Relaxed surfaces of Zr5Sb4 (P63/mcm)

Miller indices refer to the conventional cell with roughly a = 8.8 Å, c = 6.0 Å. A slab's termination, or an adsorbate's site, needn't be the most stable one. Unless it was free, the lattice is the bulk crystal's, which may come from another functional.

A (11-22) slab (32 Sb and 40 Zr atoms), relaxed in RPBE with the first 30 atoms held:
72
Lattice="10.7256 0 0 0 15.4017 0 0 0 24.7975" pbc="T T F"
Sb 5.03 0 10.53
Zr 10.393 2.567 10.53
Zr 5.03 5.134 10.53
Sb 10.393 7.701 10.53
Zr 5.03 10.268 10.53
Zr 10.393 12.835 10.53
Zr 2.12 0 10.685
Sb 7.302 2.995 10.806
Sb 7.302 12.406 10.806
Zr 1.542 5.536 11.074
Zr 1.542 9.866 11.074
Sb 6.687 7.701 11.221
Sb 10.413 0 12.325
Zr 4.832 2.165 12.472
Zr 4.832 13.237 12.472
Sb 9.798 4.705 12.74
Sb 9.798 10.696 12.74
Zr 4.255 7.701 12.862
Sb 6.707 0 13.016
Zr 1.344 2.567 13.016
Zr 6.707 5.134 13.016
Sb 1.344 7.701 13.016
Zr 6.707 10.268 13.016
Zr 1.344 12.835 13.016
Zr 9.159 7.701 13.171
Sb 3.616 4.705 13.292
Sb 3.616 10.696 13.292
Zr 8.582 2.165 13.561
Zr 8.582 13.237 13.561
Sb 3.001 0 13.707
Sb 3.596 0 7.44
Sb 8.757 7.701 7.409
Sb 6.23 4.746 7.648
Sb 6.23 10.656 7.648
Zr 1.525 1.947 7.987
Zr 1.525 13.455 7.987
Sb 0.159 4.609 8.058
Zr 0.847 7.701 8.105
Sb 0.159 10.793 8.058
Zr 8.606 2.633 8.228
Zr 8.606 12.769 8.228
Sb 10.1 0 8.344
Zr 3.186 4.979 8.262
Zr 6.148 7.701 8.325
Zr 3.186 10.423 8.262
Zr 5.036 2.272 8.799
Zr 5.036 13.13 8.799
Sb 3.419 7.701 9.595
Zr 8.489 5.589 9.795
Zr 8.489 9.813 9.795
Zr 7.988 0 10.404
Sb 2.742 2.976 10.419
Sb 2.742 12.426 10.419
Zr 1.237 5.573 14.87
Zr 1.237 9.829 14.87
Sb 6.817 7.701 14.998
Zr 0.414 0 15.299
Zr 3.133 2.56 15.41
Sb 6.22 3.087 15.395
Zr 8.56 5.125 15.361
Zr 8.56 10.276 15.361
Sb 6.22 12.315 15.395
Zr 3.133 12.842 15.41
Zr 5.444 0 15.495
Zr 4.863 5.719 15.654
Zr 4.863 9.682 15.654
Sb 0.031 2.971 15.786
Sb 0.031 12.431 15.786
Sb 8.375 0 15.945
Sb 9.952 7.701 16.155
Sb 2.888 7.701 16.265
Sb 2.963 0 17.073

A (11-22) slab (32 Sb and 40 Zr atoms), relaxed in RPBE with the first 36 atoms held:
72
Lattice="10.7256 0 0 0 15.4017 0 0 0 24.7975" pbc="T T F"
Sb 3.596 0 6.19
Sb 8.757 7.701 6.159
Sb 6.23 4.746 6.398
Sb 6.23 10.656 6.398
Zr 1.525 1.947 6.737
Zr 1.525 13.455 6.737
Sb 0.159 4.609 6.808
Sb 0.159 10.793 6.808
Zr 0.847 7.701 6.855
Zr 8.606 2.633 6.978
Zr 3.186 4.979 7.012
Zr 3.186 10.423 7.012
Zr 8.606 12.769 6.978
Sb 10.1 0 7.094
Zr 6.148 7.701 7.075
Zr 5.036 2.272 7.549
Zr 5.036 13.13 7.549
Sb 3.419 7.701 8.345
Zr 8.489 5.589 8.545
Zr 8.489 9.813 8.545
Zr 7.988 0 9.154
Sb 2.742 2.976 9.169
Sb 2.742 12.426 9.169
Sb 5.03 0 9.28
Zr 10.393 2.567 9.28
Zr 5.03 5.134 9.28
Sb 10.393 7.701 9.28
Zr 5.03 10.268 9.28
Zr 10.393 12.835 9.28
Zr 2.12 0 9.435
Sb 7.302 2.995 9.556
Sb 7.302 12.406 9.556
Zr 1.542 5.536 9.824
Zr 1.542 9.866 9.824
Sb 6.687 7.701 9.971
Sb 10.413 0 11.075
Zr 4.911 2.154 11.313
Zr 4.911 13.248 11.313
Sb 9.819 4.691 11.399
Sb 9.819 10.711 11.399
Zr 6.782 5.175 11.749
Zr 6.782 10.227 11.749
Sb 6.842 0 11.849
Zr 1.355 2.548 11.775
Sb 1.466 7.701 11.768
Zr 1.355 12.853 11.775
Sb 3.626 4.709 11.948
Zr 4.321 7.701 11.948
Zr 9.205 7.701 11.88
Sb 3.626 10.692 11.948
Sb 2.955 0 12.427
Zr 8.66 2.153 12.471
Zr 8.66 13.248 12.471
Zr 1.298 5.567 13.598
Zr 1.298 9.835 13.598
Sb 6.913 7.701 13.806
Zr 0.417 0 14.077
Zr 3.185 2.564 14.134
Sb 6.26 3.113 14.138
Zr 8.648 5.119 14.08
Zr 8.648 10.282 14.08
Sb 6.26 12.288 14.138
Zr 3.185 12.838 14.134
Zr 5.462 0 14.255
Zr 4.881 5.731 14.359
Zr 4.881 9.671 14.359
Sb 0.116 2.992 14.573
Sb 0.116 12.409 14.573
Sb 8.402 0 14.832
Sb 10.033 7.701 14.864
Sb 2.916 7.701 15.065
Sb 2.988 0 15.806

A (11-22) slab (32 Sb and 40 Zr atoms), relaxed in RPBE with the first 36 atoms held:
72
Lattice="10.7256 0 0 0 15.4017 0 0 0 24.7975" pbc="T T F"
Sb 2.963 0 6.474
Sb 2.888 7.701 7.282
Sb 9.952 7.701 7.392
Sb 8.375 0 7.603
Sb 0.031 2.971 7.762
Sb 0.031 12.431 7.762
Zr 4.863 5.719 7.893
Zr 4.863 9.682 7.893
Zr 5.444 0 8.053
Zr 3.133 2.56 8.138
Zr 3.133 12.842 8.138
Zr 0.414 0 8.248
Sb 6.22 3.087 8.152
Zr 8.56 5.125 8.187
Zr 8.56 10.276 8.187
Sb 6.22 12.315 8.152
Sb 6.817 7.701 8.55
Zr 1.237 5.573 8.677
Zr 1.237 9.829 8.677
Sb 3.001 0 9.84
Zr 8.582 2.165 9.987
Zr 8.582 13.237 9.987
Sb 3.616 4.705 10.255
Sb 3.616 10.696 10.255
Zr 9.159 7.701 10.376
Sb 6.707 0 10.531
Zr 1.344 2.567 10.531
Zr 6.707 5.134 10.531
Sb 1.344 7.701 10.531
Zr 6.707 10.268 10.531
Zr 1.344 12.835 10.531
Zr 4.255 7.701 10.686
Sb 9.798 4.705 10.807
Sb 9.798 10.696 10.807
Zr 4.832 2.165 11.075
Zr 4.832 13.237 11.075
Sb 10.457 0 11.304
Sb 6.736 7.701 12.262
Zr 1.508 5.582 12.509
Zr 1.508 9.82 12.509
Sb 7.253 3.029 12.716
Sb 7.253 12.372 12.716
Zr 10.334 2.564 13.013
Zr 4.984 5.148 12.976
Zr 4.984 10.253 12.976
Zr 10.334 12.838 13.013
Sb 5.049 0 13.115
Zr 7.974 0 13.143
Sb 2.705 2.997 13.125
Sb 10.254 7.701 13.051
Sb 2.705 12.404 13.125
Zr 2.123 0 13.192
Zr 8.437 5.569 13.78
Zr 8.437 9.833 13.78
Sb 3.392 7.701 13.93
Zr 4.965 2.291 14.776
Zr 4.965 13.111 14.776
Sb 10.08 0 15.222
Zr 6.119 7.701 15.179
Zr 8.554 2.634 15.312
Zr 3.15 5.002 15.284
Zr 3.15 10.399 15.284
Zr 8.554 12.767 15.312
Zr 0.807 7.701 15.427
Sb 0.118 4.608 15.484
Sb 0.118 10.794 15.484
Zr 1.515 1.961 15.589
Zr 1.515 13.441 15.589
Sb 6.186 4.76 15.882
Sb 6.186 10.641 15.882
Sb 3.572 0 16.207
Sb 8.711 7.701 16.159

A (11-22) slab with H added as an adsorbate (1 H, 32 Sb and 40 Zr atoms), relaxed in RPBE with the first 36 atoms held:
73
Lattice="10.7256 0 0 0 15.4017 0 0 0 24.7975" pbc="T T F"
Sb 2.963 0 6.474
Sb 2.888 7.701 7.282
Sb 9.952 7.701 7.392
Sb 8.375 0 7.603
Sb 0.031 2.971 7.762
Sb 0.031 12.431 7.762
Zr 4.863 5.719 7.893
Zr 4.863 9.682 7.893
Zr 5.444 0 8.053
Zr 3.133 2.56 8.138
Zr 3.133 12.842 8.138
Zr 0.414 0 8.248
Sb 6.22 3.087 8.152
Zr 8.56 5.125 8.187
Zr 8.56 10.276 8.187
Sb 6.22 12.315 8.152
Sb 6.817 7.701 8.55
Zr 1.237 5.573 8.677
Zr 1.237 9.829 8.677
Sb 3.001 0 9.84
Zr 8.582 2.165 9.987
Zr 8.582 13.237 9.987
Sb 3.616 4.705 10.255
Sb 3.616 10.696 10.255
Zr 9.159 7.701 10.376
Sb 6.707 0 10.531
Zr 1.344 2.567 10.531
Zr 6.707 5.134 10.531
Sb 1.344 7.701 10.531
Zr 6.707 10.268 10.531
Zr 1.344 12.835 10.531
Zr 4.255 7.701 10.686
Sb 9.798 4.705 10.807
Sb 9.798 10.696 10.807
Zr 4.832 2.165 11.075
Zr 4.832 13.237 11.075
Sb 10.463 -0.001 11.306
Sb 6.735 7.703 12.26
Zr 1.511 5.576 12.503
Zr 1.514 9.812 12.505
Sb 7.259 3.029 12.709
Sb 7.245 12.371 12.724
Zr 10.336 2.563 13.01
Zr 4.987 5.153 12.977
Sb 10.262 7.692 13.048
Zr 4.987 10.256 12.984
Zr 10.335 12.84 13.011
Sb 2.703 2.992 13.123
Sb 2.704 12.402 13.091
Sb 5.057 15.38 13.133
Zr 7.975 15.393 13.141
Zr 2.13 15.395 13.197
Zr 8.436 5.569 13.775
Zr 8.451 9.834 13.759
Sb 3.384 7.689 13.925
Zr 4.982 2.307 14.756
Zr 4.906 13.099 14.851
Zr 6.103 7.716 15.173
Sb 10.091 15.393 15.217
Zr 8.554 2.63 15.311
Zr 3.149 4.996 15.276
Zr 3.15 10.412 15.286
Zr 8.558 12.762 15.314
Zr 0.802 7.709 15.426
Sb 0.115 4.605 15.484
Sb 0.12 10.809 15.478
Zr 1.506 1.958 15.587
Zr 1.597 13.444 15.6
Sb 6.188 4.771 15.884
Sb 6.245 10.628 15.864
Sb 8.709 7.701 16.141
H 3.336 12.309 16.121
Sb 3.606 0.081 16.23

A (11-22) slab with H added as an adsorbate (1 H, 32 Sb and 40 Zr atoms), relaxed in RPBE with the first 36 atoms held:
73
Lattice="10.7256 0 0 0 15.4017 0 0 0 24.7975" pbc="T T F"
Sb 2.963 0 6.474
Sb 2.888 7.701 7.282
Sb 9.952 7.701 7.392
Sb 8.375 0 7.603
Sb 0.031 2.971 7.762
Sb 0.031 12.431 7.762
Zr 4.863 5.719 7.893
Zr 4.863 9.682 7.893
Zr 5.444 0 8.053
Zr 3.133 2.56 8.138
Zr 3.133 12.842 8.138
Zr 0.414 0 8.248
Sb 6.22 3.087 8.152
Zr 8.56 5.125 8.187
Zr 8.56 10.276 8.187
Sb 6.22 12.315 8.152
Sb 6.817 7.701 8.55
Zr 1.237 5.573 8.677
Zr 1.237 9.829 8.677
Sb 3.001 0 9.84
Zr 8.582 2.165 9.987
Zr 8.582 13.237 9.987
Sb 3.616 4.705 10.255
Sb 3.616 10.696 10.255
Zr 9.159 7.701 10.376
Sb 6.707 0 10.531
Zr 1.344 2.567 10.531
Zr 6.707 5.134 10.531
Sb 1.344 7.701 10.531
Zr 6.707 10.268 10.531
Zr 1.344 12.835 10.531
Zr 4.255 7.701 10.686
Sb 9.798 4.705 10.807
Sb 9.798 10.696 10.807
Zr 4.832 2.165 11.075
Zr 4.832 13.237 11.075
Sb 10.453 0.006 11.301
Sb 6.742 7.697 12.247
Zr 1.493 5.578 12.509
Zr 1.493 9.81 12.519
Sb 7.26 3.019 12.711
Sb 7.243 12.381 12.697
Zr 10.335 2.568 13.01
Zr 5.001 5.129 12.966
Zr 4.983 10.243 12.964
Zr 10.315 12.862 12.995
Sb 5.036 0.008 13.1
Zr 7.963 0.007 13.149
Sb 2.703 2.991 13.125
Sb 10.289 7.712 13.134
Sb 2.71 12.38 13.165
Zr 2.116 15.383 13.189
Zr 8.447 5.563 13.735
Zr 8.406 9.84 13.737
Sb 3.456 7.666 13.853
Zr 4.977 2.29 14.773
Zr 4.996 13.143 14.771
Sb 10.062 0.02 15.239
Zr 6.167 7.703 15.177
Zr 8.556 2.647 15.312
Zr 3.171 4.996 15.263
Zr 3.081 10.292 15.335
Zr 8.498 12.816 15.296
Sb 0.037 10.88 15.398
Sb 0.135 4.615 15.462
Zr 0.981 7.731 15.528
Zr 1.514 1.956 15.593
Zr 1.496 13.465 15.597
Sb 6.154 10.643 15.842
Sb 6.211 4.763 15.877
Sb 8.783 7.7 16.108
Sb 3.573 0.004 16.208
H 2.213 8.9 16.565

A (11-22) slab with H added as an adsorbate (1 H, 32 Sb and 40 Zr atoms), relaxed in RPBE with the first 36 atoms held:
73
Lattice="10.7256 0 0 0 15.4017 0 0 0 24.7975" pbc="T T F"
Sb 3.596 0 6.19
Sb 8.757 7.701 6.159
Sb 6.23 4.746 6.398
Sb 6.23 10.656 6.398
Zr 1.525 1.947 6.737
Zr 1.525 13.455 6.737
Sb 0.159 4.609 6.808
Sb 0.159 10.793 6.808
Zr 0.847 7.701 6.855
Zr 8.606 2.633 6.978
Zr 3.186 4.979 7.012
Zr 3.186 10.423 7.012
Zr 8.606 12.769 6.978
Sb 10.1 0 7.094
Zr 6.148 7.701 7.075
Zr 5.036 2.272 7.549
Zr 5.036 13.13 7.549
Sb 3.419 7.701 8.345
Zr 8.489 5.589 8.545
Zr 8.489 9.813 8.545
Zr 7.988 0 9.154
Sb 2.742 2.976 9.169
Sb 2.742 12.426 9.169
Sb 5.03 0 9.28
Zr 10.393 2.567 9.28
Zr 5.03 5.134 9.28
Sb 10.393 7.701 9.28
Zr 5.03 10.268 9.28
Zr 10.393 12.835 9.28
Zr 2.12 0 9.435
Sb 7.302 2.995 9.556
Sb 7.302 12.406 9.556
Zr 1.542 5.536 9.824
Zr 1.542 9.866 9.824
Sb 6.687 7.701 9.971
Sb 10.413 0 11.075
Zr 4.898 2.144 11.316
Zr 4.91 13.24 11.313
Sb 9.83 4.688 11.405
Sb 9.816 10.71 11.395
Zr 6.784 5.176 11.745
Zr 6.783 10.23 11.743
Zr 1.358 2.557 11.794
Sb 1.451 7.661 11.8
Zr 1.357 12.857 11.777
Sb 6.838 15.391 11.839
Sb 3.635 4.722 11.897
Zr 4.315 7.714 11.946
Zr 9.201 7.701 11.876
Sb 3.622 10.692 11.951
Sb 2.963 15.399 12.428
Zr 8.63 2.163 12.453
Zr 8.663 13.246 12.468
Zr 1.272 9.853 13.57
Zr 1.39 5.546 13.725
Sb 6.9 7.671 13.805
Zr 0.426 0.019 14.072
Sb 6.24 3.132 14.123
Zr 8.647 5.105 14.076
Zr 8.645 10.266 14.08
Sb 6.267 12.299 14.143
Zr 3.191 12.843 14.132
Zr 5.472 0.009 14.248
Zr 3.156 2.625 14.165
Zr 4.922 9.674 14.345
Zr 4.76 5.724 14.378
Sb 0.054 2.973 14.571
Sb 0.111 12.418 14.573
Sb 8.406 0.001 14.816
H 2.989 4.602 14.897
Sb 10.026 7.691 14.872
Sb 2.901 7.819 15.1
Sb 2.997 0.024 15.795
